Relaxed surfaces of HfMnGe (Pnma)

Miller indices refer to the conventional cell with roughly a = 6.6 Å, b = 3.8 Å, c = 8.0 Å. A slab's termination, or an adsorbate's site, needn't be the most stable one. Unless it was free, the lattice is the bulk crystal's, which may come from another functional.

A (210) slab with Ge8Hf4 beyond the crystal's formula (24 Ge, 20 Hf and 16 Mn atoms), relaxed in r2SCAN:
60
Lattice="7.8009 0 0 0 10.1429 0 0 0 27.3002" pbc="T T F"
Ge 0.548 1.116 7.549
Ge 3.353 6.188 7.549
Ge 3.06 0.789 8.009
Ge 0.841 5.86 8.009
Hf 2.261 3.49 8.059
Hf 1.64 8.562 8.059
Ge 6.796 2.577 9.081
Ge 4.905 7.649 9.081
Hf 5.211 4.891 9.418
Hf 6.49 9.962 9.418
Mn 4.388 2.031 9.715
Mn 7.314 7.102 9.715
Mn 0.444 4.37 10.03
Mn 3.456 9.441 10.03
Hf 1.35 1.509 10.414
Hf 2.55 6.581 10.414
Ge 2.886 3.848 10.638
Ge 1.015 8.92 10.638
Ge 4.932 0.411 11.667
Ge 6.769 5.482 11.667
Hf 6.446 2.751 11.892
Hf 5.255 7.822 11.892
Mn 4.365 4.954 12.295
Mn 7.336 10.025 12.295
Mn 3.427 2.235 12.505
Mn 0.473 7.306 12.505
Hf 1.351 4.456 12.903
Hf 2.549 9.527 12.903
Ge 1.013 1.728 13.131
Ge 2.888 6.799 13.131
Ge 4.913 3.344 14.17
Ge 6.788 8.415 14.17
Hf 5.251 0.615 14.398
Hf 6.45 5.687 14.398
Mn 7.328 2.837 14.796
Mn 4.374 7.908 14.796
Mn 0.464 0.118 15.005
Mn 3.436 5.189 15.005
Hf 2.546 2.321 15.409
Hf 1.354 7.392 15.409
Ge 1.031 4.66 15.633
Ge 2.869 9.732 15.633
Ge 6.786 1.223 16.662
Ge 4.915 6.294 16.662
Hf 5.251 3.562 16.887
Hf 6.451 8.634 16.887
Mn 4.345 0.702 17.27
Mn 7.357 5.773 17.27
Mn 0.487 3.04 17.586
Mn 3.413 8.112 17.586
Hf 1.311 0.181 17.883
Hf 2.59 5.252 17.883
Ge 2.895 2.494 18.22
Ge 1.005 7.566 18.22
Hf 6.162 1.581 19.241
Hf 5.539 6.653 19.241
Ge 6.96 4.283 19.292
Ge 4.741 9.354 19.292
Ge 4.447 3.955 19.751
Ge 7.254 9.026 19.751

A (210) slab with Ge4Hf2 beyond the crystal's formula (22 Ge, 20 Hf and 18 Mn atoms), relaxed in r2SCAN:
60
Lattice="7.8009 0 0 0 10.1429 0 0 0 26.4252" pbc="T T F"
Ge 4.842 0.398 7.311
Ge 6.769 5.453 7.371
Hf 6.379 2.733 7.899
Hf 5.329 7.843 7.908
Ge 7.373 9.895 8.044
Mn 4.364 4.907 8.053
Mn 3.504 2.316 8.268
Mn 0.381 7.38 8.285
Ge 1.104 1.851 8.738
Hf 1.29 4.556 8.737
Ge 2.839 6.853 8.671
Hf 2.593 9.603 8.763
Ge 4.921 3.358 10.072
Hf 5.26 0.611 10.214
Hf 6.449 5.684 10.225
Ge 6.757 8.393 10.151
Mn 7.373 2.809 10.598
Mn 4.327 7.865 10.578
Mn 0.47 0.187 10.724
Mn 3.425 5.266 10.744
Hf 2.532 2.358 11.191
Hf 1.378 7.43 11.184
Ge 1.024 4.705 11.424
Ge 2.891 9.771 11.417
Ge 6.779 1.225 12.497
Ge 4.914 6.301 12.5
Hf 5.267 3.573 12.748
Hf 6.439 8.649 12.79
Mn 4.364 0.712 13.124
Mn 7.336 5.788 13.131
Mn 0.465 3.081 13.294
Mn 3.437 8.158 13.301
Hf 1.362 0.221 13.635
Hf 2.534 5.297 13.677
Ge 2.887 2.569 13.925
Ge 1.021 7.645 13.929
Ge 6.777 4.165 15.001
Ge 4.91 9.241 15.009
Hf 6.423 1.44 15.241
Hf 5.269 6.512 15.234
Mn 4.376 3.604 15.681
Mn 7.331 8.683 15.701
Mn 3.474 1.005 15.847
Mn 0.428 6.061 15.827
Hf 1.352 3.186 16.201
Hf 2.541 8.259 16.211
Ge 1.044 0.477 16.274
Ge 2.88 5.512 16.353
Hf 6.511 4.314 17.688
Ge 6.697 7.019 17.687
Hf 5.208 9.41 17.663
Ge 4.962 2.017 17.754
Mn 7.42 1.49 18.139
Mn 4.297 6.554 18.157
Mn 3.437 3.963 18.372
Ge 0.427 9.118 18.381
Hf 2.472 1.027 18.517
Hf 1.422 6.138 18.526
Ge 1.032 3.417 19.055
Ge 2.959 8.472 19.115

A (210) slab with Ge6 beyond the crystal's formula (22 Ge, 16 Hf and 16 Mn atoms), relaxed in r2SCAN:
54
Lattice="7.8009 0 0 0 10.1429 0 0 0 28.9257" pbc="T T F"
Ge 0.374 3.845 8.358
Ge 2.836 3.774 8.807
Ge 1.349 1.482 9.153
Ge 4.937 0.381 9.913
Ge 6.741 5.541 9.899
Hf 6.437 2.724 10.258
Hf 5.32 7.874 10.389
Mn 4.359 4.915 10.494
Mn 7.383 9.996 10.513
Mn 3.419 2.227 10.775
Mn 0.431 7.403 10.751
Hf 1.317 4.452 11.131
Ge 2.87 6.852 11.201
Hf 2.575 9.632 11.232
Ge 0.96 1.75 11.602
Ge 4.894 3.354 12.477
Ge 6.79 8.43 12.568
Hf 5.262 0.631 12.737
Hf 6.437 5.698 12.71
Mn 4.337 7.882 13.08
Mn 7.283 2.863 13.167
Mn 3.426 5.252 13.227
Mn 0.473 0.114 13.374
Hf 2.567 2.34 13.735
Hf 1.38 7.419 13.656
Ge 1.033 4.694 13.887
Ge 2.904 9.753 13.949
Ge 6.765 1.218 15.04
Ge 4.893 6.301 14.978
Hf 5.231 3.571 15.193
Hf 6.418 8.635 15.273
Mn 7.324 5.797 15.554
Mn 4.372 0.66 15.701
Mn 0.515 3.049 15.762
Mn 3.461 8.172 15.848
Hf 1.361 0.213 16.219
Hf 2.535 5.28 16.19
Ge 1.008 7.624 16.361
Ge 2.904 2.557 16.451
Ge 6.837 4.161 17.325
Hf 5.223 6.422 17.696
Ge 4.927 9.202 17.727
Hf 6.482 1.459 17.797
Mn 4.379 3.685 18.154
Mn 7.367 8.652 18.177
Mn 3.44 0.998 18.436
Mn 0.415 6.057 18.414
Hf 2.477 8.18 18.54
Hf 1.361 3.188 18.67
Ge 1.057 0.37 19.028
Ge 2.861 5.531 19.015
Ge 6.45 4.431 19.773
Ge 4.962 2.138 20.121
Ge 7.423 2.065 20.566

A (210) slab (20 Ge, 20 Hf and 20 Mn atoms), relaxed in r2SCAN:
60
Lattice="7.8009 0 0 0 10.1429 0 0 0 26.4252" pbc="T T F"
Ge 4.919 0.444 7.399
Ge 6.783 5.516 7.399
Hf 6.361 2.817 7.895
Hf 5.34 7.889 7.895
Mn 4.374 4.95 8.072
Mn 7.327 10.022 8.072
Mn 3.477 2.372 8.25
Mn 0.424 7.444 8.25
Ge 1.047 1.807 8.695
Hf 1.295 4.569 8.747
Ge 2.854 6.878 8.695
Hf 2.606 9.641 8.747
Ge 4.916 3.379 10.081
Ge 6.785 8.451 10.081
Hf 5.241 0.65 10.244
Hf 6.46 5.721 10.244
Mn 7.366 2.812 10.585
Mn 4.335 7.883 10.585
Mn 0.476 0.206 10.744
Mn 3.425 5.277 10.744
Hf 2.526 2.36 11.179
Hf 1.374 7.432 11.179
Ge 1.025 4.704 11.421
Ge 2.876 9.775 11.421
Ge 6.784 1.232 12.507
Ge 4.917 6.304 12.507
Hf 5.262 3.579 12.758
Hf 6.44 8.65 12.758
Mn 4.366 0.708 13.124
Mn 7.336 5.78 13.124
Mn 0.465 3.09 13.301
Mn 3.435 8.162 13.301
Hf 1.361 0.22 13.667
Hf 2.539 5.291 13.667
Ge 2.884 2.566 13.918
Ge 1.017 7.638 13.918
Ge 6.776 4.166 15.004
Ge 4.925 9.238 15.004
Hf 6.426 1.438 15.246
Hf 5.275 6.51 15.246
Mn 4.376 3.593 15.682
Mn 7.325 8.664 15.682
Mn 3.466 0.987 15.84
Mn 0.435 6.058 15.84
Hf 1.341 3.149 16.181
Hf 2.559 8.22 16.181
Ge 1.016 0.419 16.344
Ge 2.885 5.491 16.344
Ge 4.947 1.992 17.73
Hf 6.506 4.301 17.678
Ge 6.754 7.063 17.73
Hf 5.195 9.372 17.678
Mn 7.377 1.426 18.175
Mn 4.324 6.498 18.175
Mn 3.426 3.92 18.353
Mn 0.474 8.991 18.353
Hf 2.461 0.981 18.531
Hf 1.44 6.053 18.531
Ge 1.018 3.354 19.026
Ge 2.882 8.426 19.026

A (210) slab with Ge2 beyond the crystal's formula (18 Ge, 16 Hf and 16 Mn atoms), relaxed in r2SCAN:
50
Lattice="7.8009 0 0 0 10.1429 0 0 0 26.0798" pbc="T T F"
Ge 0.878 9.393 7.663
Ge 4.904 0.472 8.508
Ge 6.799 5.506 8.471
Hf 6.364 2.813 8.977
Hf 5.395 7.918 8.959
Mn 4.389 4.948 9.139
Mn 3.465 2.398 9.322
Mn 7.196 10.113 9.308
Mn 0.447 7.404 9.387
Ge 1.031 1.808 9.753
Hf 1.307 4.568 9.83
Ge 2.89 6.858 9.758
Hf 2.599 9.601 9.772
Ge 4.916 3.379 11.175
Ge 6.775 8.443 11.182
Hf 5.236 0.656 11.341
Hf 6.466 5.717 11.309
Mn 7.369 2.81 11.671
Mn 4.335 7.873 11.671
Mn 0.465 0.203 11.806
Mn 3.43 5.278 11.83
Hf 2.513 2.345 12.206
Hf 1.376 7.429 12.221
Ge 1.022 4.703 12.508
Ge 2.86 9.772 12.492
Ge 6.778 1.21 13.572
Ge 4.941 6.283 13.589
Hf 5.288 3.568 13.875
Hf 6.425 8.627 13.859
Mn 4.371 0.634 14.25
Mn 7.336 5.709 14.274
Mn 0.432 3.103 14.409
Mn 3.465 8.182 14.41
Hf 2.565 5.256 14.739
Hf 1.335 0.196 14.771
Ge 2.885 2.534 14.905
Ge 1.026 7.613 14.898
Hf 6.494 1.345 16.25
Ge 6.77 4.105 16.328
Hf 5.202 6.454 16.308
Ge 4.911 9.198 16.322
Mn 7.354 8.652 16.694
Mn 4.336 3.515 16.758
Mn 0.606 5.943 16.771
Mn 3.412 0.965 16.942
Hf 1.437 3.1 17.104
Hf 2.405 8.137 17.122
Ge 1.002 0.407 17.609
Ge 2.898 5.441 17.572
Ge 6.923 6.662 18.417

A (210) slab with Ge4Hf2 beyond the crystal's formula (22 Ge, 20 Hf and 18 Mn atoms), relaxed in r2SCAN:
60
Lattice="7.8009 0 0 0 10.1429 0 0 0 26.4252" pbc="T T F"
Ge 6.79 5.448 7.348
Ge 4.907 0.396 7.38
Hf 6.379 2.747 7.876
Hf 5.351 7.874 7.906
Mn 4.405 4.862 8.009
Mn 7.315 10.008 8.128
Mn 3.502 2.323 8.244
Ge 0.425 7.483 8.239
Ge 1.08 1.782 8.657
Ge 2.996 6.8 8.724
Hf 2.616 9.591 8.748
Hf 1.287 4.566 8.754
Ge 4.933 3.376 10.065
Ge 6.742 8.461 10.145
Hf 5.24 0.645 10.237
Hf 6.462 5.724 10.23
Mn 7.38 2.794 10.563
Mn 4.332 7.885 10.621
Mn 0.476 0.212 10.746
Mn 3.431 5.256 10.768
Hf 2.531 2.367 11.159
Hf 1.373 7.423 11.174
Ge 1.013 4.705 11.419
Ge 2.873 9.781 11.414
Ge 6.776 1.229 12.508
Ge 4.927 6.296 12.517
Hf 5.267 3.574 12.753
Hf 6.442 8.649 12.795
Mn 4.357 0.712 13.131
Mn 7.341 5.778 13.13
Mn 0.46 3.092 13.295
Mn 3.444 8.158 13.294
Hf 1.359 0.221 13.63
Hf 2.534 5.296 13.672
Ge 2.874 2.574 13.908
Ge 1.025 7.641 13.917
Ge 6.788 4.165 15.007
Ge 4.928 9.232 15.012
Hf 6.428 1.447 15.251
Hf 5.27 6.503 15.266
Mn 4.37 3.614 15.657
Mn 7.325 8.658 15.679
Mn 3.469 0.985 15.804
Mn 0.421 6.076 15.862
Hf 1.339 3.146 16.196
Hf 2.56 8.225 16.188
Ge 1.059 0.409 16.28
Ge 2.868 5.494 16.36
Ge 4.805 2.07 17.701
Hf 6.513 4.304 17.672
Hf 5.185 9.422 17.677
Ge 6.721 7.088 17.768
Ge 7.376 1.386 18.186
Mn 4.299 6.547 18.181
Mn 0.486 9.004 18.297
Mn 3.396 4.008 18.416
Hf 2.45 0.995 18.519
Hf 1.422 6.123 18.549
Ge 2.894 8.474 19.045
Ge 1.011 3.421 19.077

A (210) slab with Ge2Mn4 beyond the crystal's formula (20 Ge, 18 Hf and 22 Mn atoms, net moment 8.1 μB), relaxed in r2SCAN:
60
Lattice="7.8009 0 0 0 10.1429 0 0 0 26.4252" pbc="T T F"
Ge 4.947 0.441 7.413
Ge 6.8 5.519 7.408
Hf 6.386 2.837 7.906
Mn 4.373 4.978 8.049
Mn 5.35 7.879 7.979
Mn 7.319 10.072 8.138
Mn 3.506 2.378 8.233
Mn 0.42 7.49 8.201
Ge 1.078 1.825 8.69
Hf 1.281 4.598 8.747
Ge 2.836 6.907 8.7
Hf 2.659 9.651 8.733
Ge 4.916 3.378 10.084
Ge 6.782 8.441 10.074
Hf 6.448 5.713 10.241
Hf 5.237 0.642 10.255
Mn 7.368 2.796 10.585
Mn 4.333 7.877 10.603
Mn 0.468 0.198 10.737
Mn 3.418 5.276 10.747
Hf 2.528 2.359 11.177
Hf 1.363 7.426 11.167
Ge 1.012 4.7 11.418
Ge 2.862 9.772 11.416
Ge 6.792 1.223 12.519
Ge 4.915 6.286 12.515
Hf 5.26 3.565 12.764
Hf 6.439 8.641 12.755
Mn 4.368 0.7 13.118
Mn 7.332 5.776 13.128
Mn 0.462 3.085 13.301
Mn 3.435 8.157 13.294
Hf 1.365 0.211 13.673
Hf 2.533 5.283 13.666
Ge 2.874 2.559 13.917
Ge 1.019 7.631 13.905
Ge 6.771 4.154 15.009
Ge 4.928 9.226 15.003
Hf 5.271 6.5 15.249
Hf 6.427 1.432 15.259
Mn 4.36 3.579 15.673
Mn 7.334 8.669 15.67
Mn 3.468 0.969 15.827
Mn 0.436 6.05 15.835
Hf 1.333 3.149 16.192
Hf 2.566 8.205 16.158
Ge 2.889 5.481 16.35
Ge 1.022 0.422 16.361
Ge 4.916 1.977 17.729
Hf 6.485 4.292 17.674
Ge 6.758 7.067 17.728
Hf 5.17 9.362 17.684
Mn 7.371 1.416 18.192
Mn 4.323 6.497 18.188
Mn 0.489 8.996 18.347
Mn 3.439 3.931 18.404
Mn 2.485 1.001 18.458
Hf 1.436 6.058 18.532
Ge 0.989 3.379 18.991
Ge 2.873 8.449 18.995

A (210) slab with Ge4 beyond the crystal's formula (20 Ge, 16 Hf and 16 Mn atoms), relaxed in r2SCAN:
52
Lattice="7.8009 0 0 0 10.1429 0 0 0 26.0798" pbc="T T F"
Ge 3.093 4.239 7.644
Ge 0.807 9.31 7.644
Ge 4.879 0.463 8.505
Ge 6.822 5.534 8.505
Hf 6.301 2.849 8.953
Hf 5.4 7.92 8.953
Mn 4.523 5.057 9.304
Mn 7.178 10.128 9.304
Mn 3.441 2.345 9.416
Mn 0.46 7.416 9.416
Ge 0.995 1.798 9.744
Ge 2.905 6.87 9.744
Hf 1.334 4.528 9.755
Hf 2.566 9.6 9.755
Ge 4.924 3.385 11.186
Ge 6.777 8.457 11.186
Hf 5.229 0.665 11.332
Hf 6.472 5.737 11.332
Mn 7.365 2.809 11.676
Mn 4.337 7.881 11.676
Mn 0.453 0.216 11.823
Mn 3.447 5.288 11.823
Hf 2.517 2.349 12.208
Hf 1.384 7.42 12.208
Ge 1.046 4.7 12.481
Ge 2.855 9.772 12.481
Ge 6.755 1.213 13.599
Ge 4.946 6.284 13.599
Hf 5.284 3.564 13.871
Hf 6.417 8.636 13.871
Mn 4.354 0.626 14.257
Mn 7.348 5.697 14.257
Mn 0.436 3.104 14.403
Mn 3.464 8.175 14.403
Hf 1.329 0.176 14.748
Hf 2.571 5.248 14.748
Ge 2.877 2.528 14.893
Ge 1.024 7.599 14.893
Hf 6.466 1.385 16.325
Ge 6.806 4.115 16.335
Hf 5.235 6.456 16.325
Ge 4.895 9.186 16.335
Mn 4.36 3.569 16.663
Mn 7.341 8.64 16.663
Mn 3.278 0.857 16.775
Mn 0.623 5.928 16.775
Hf 1.5 3.064 17.126
Hf 2.4 8.136 17.126
Ge 0.978 0.379 17.575
Ge 2.922 5.45 17.575
Ge 4.707 1.676 18.436
Ge 6.994 6.747 18.436

A (210) slab with Ge6Hf4 beyond the crystal's formula (22 Ge, 20 Hf and 16 Mn atoms), relaxed in r2SCAN:
58
Lattice="7.8009 0 0 0 10.1429 0 0 0 28.9257" pbc="T T F"
Ge 0.357 3.994 8.356
Ge 2.963 3.738 8.799
Ge 0.991 8.921 8.807
Hf 1.408 1.479 8.936
Hf 1.745 6.314 8.861
Ge 4.853 0.402 9.904
Ge 6.804 5.528 9.909
Hf 6.431 2.72 10.273
Hf 5.338 7.888 10.35
Mn 4.365 4.978 10.46
Mn 7.297 10.057 10.515
Mn 3.439 2.247 10.799
Mn 0.433 7.397 10.815
Hf 1.338 4.429 11.229
Hf 2.554 9.553 11.186
Ge 2.878 6.811 11.333
Ge 0.995 1.722 11.51
Ge 4.891 3.379 12.478
Ge 6.797 8.448 12.533
Hf 5.26 0.658 12.723
Hf 6.446 5.702 12.704
Mn 7.309 2.846 13.129
Mn 4.363 7.89 13.081
Mn 3.426 5.235 13.284
Mn 0.477 0.122 13.351
Hf 2.554 2.333 13.725
Hf 1.367 7.411 13.682
Ge 1.023 4.685 13.929
Ge 2.898 9.748 13.928
Ge 6.776 1.227 14.998
Ge 4.9 6.306 14.999
Hf 5.245 3.578 15.202
Hf 6.432 8.643 15.244
Mn 4.372 0.677 15.642
Mn 7.322 5.79 15.576
Mn 0.49 3.065 15.798
Mn 3.436 8.165 15.845
Hf 1.352 0.21 16.222
Hf 2.539 5.254 16.204
Ge 2.908 2.533 16.448
Ge 1.002 7.607 16.394
Ge 6.803 4.19 17.417
Ge 4.921 9.243 17.594
Hf 6.461 1.483 17.697
Hf 5.244 6.502 17.741
Mn 4.36 3.665 18.127
Mn 7.366 8.658 18.111
Mn 0.501 5.998 18.411
Mn 3.434 0.934 18.467
Hf 2.461 8.166 18.577
Hf 1.368 3.192 18.653
Ge 0.995 0.384 19.017
Ge 2.946 5.51 19.023
Hf 6.391 4.432 19.991
Ge 4.836 2.173 20.128
Ge 6.808 7.133 20.12
Hf 6.055 9.74 20.065
Ge 7.442 1.918 20.57

A (210) slab with Ge4Mn8 beyond the crystal's formula (20 Ge, 16 Hf and 24 Mn atoms, net moment 16.3 μB), relaxed in r2SCAN:
60
Lattice="7.8009 0 0 0 10.1429 0 0 0 26.4252" pbc="T T F"
Ge 4.909 0.413 7.417
Ge 6.792 5.484 7.417
Mn 6.353 2.806 7.983
Mn 5.348 7.877 7.983
Mn 4.398 5.007 8.081
Mn 7.303 10.078 8.081
Mn 3.51 2.403 8.203
Mn 0.391 7.474 8.203
Ge 1.073 1.835 8.7
Hf 1.242 4.593 8.731
Ge 2.827 6.906 8.7
Hf 2.658 9.664 8.731
Ge 4.916 3.37 10.081
Ge 6.785 8.441 10.081
Hf 5.25 0.638 10.255
Hf 6.451 5.71 10.255
Mn 7.368 2.805 10.606
Mn 4.333 7.876 10.606
Mn 0.472 0.194 10.74
Mn 3.428 5.265 10.74
Hf 2.536 2.356 11.167
Hf 1.365 7.427 11.167
Ge 1.025 4.7 11.414
Ge 2.875 9.771 11.414
Ge 6.791 1.213 12.524
Ge 4.911 6.285 12.524
Hf 5.26 3.563 12.763
Hf 6.442 8.634 12.763
Mn 4.368 0.7 13.125
Mn 7.333 5.772 13.125
Mn 0.464 3.085 13.297
Mn 3.437 8.156 13.297
Hf 1.367 0.214 13.674
Hf 2.534 5.286 13.674
Ge 2.874 2.561 13.906
Ge 1.027 7.632 13.906
Ge 6.763 4.149 15.01
Ge 4.939 9.22 15.01
Hf 6.428 1.43 15.261
Hf 5.273 6.501 15.261
Mn 4.351 3.59 15.675
Mn 7.35 8.662 15.675
Mn 3.468 0.97 15.827
Mn 0.432 6.041 15.827
Hf 1.324 3.142 16.168
Hf 2.576 8.214 16.168
Ge 1.011 0.422 16.369
Ge 2.889 5.493 16.369
Ge 4.93 1.98 17.733
Hf 6.506 4.278 17.686
Ge 6.772 7.051 17.733
Hf 5.196 9.35 17.686
Mn 7.385 1.422 18.212
Mn 4.316 6.493 18.212
Mn 2.499 1.012 18.447
Mn 3.413 3.926 18.378
Mn 1.402 6.084 18.447
Mn 0.488 8.997 18.378
Ge 1.017 3.42 18.951
Ge 2.884 8.491 18.951
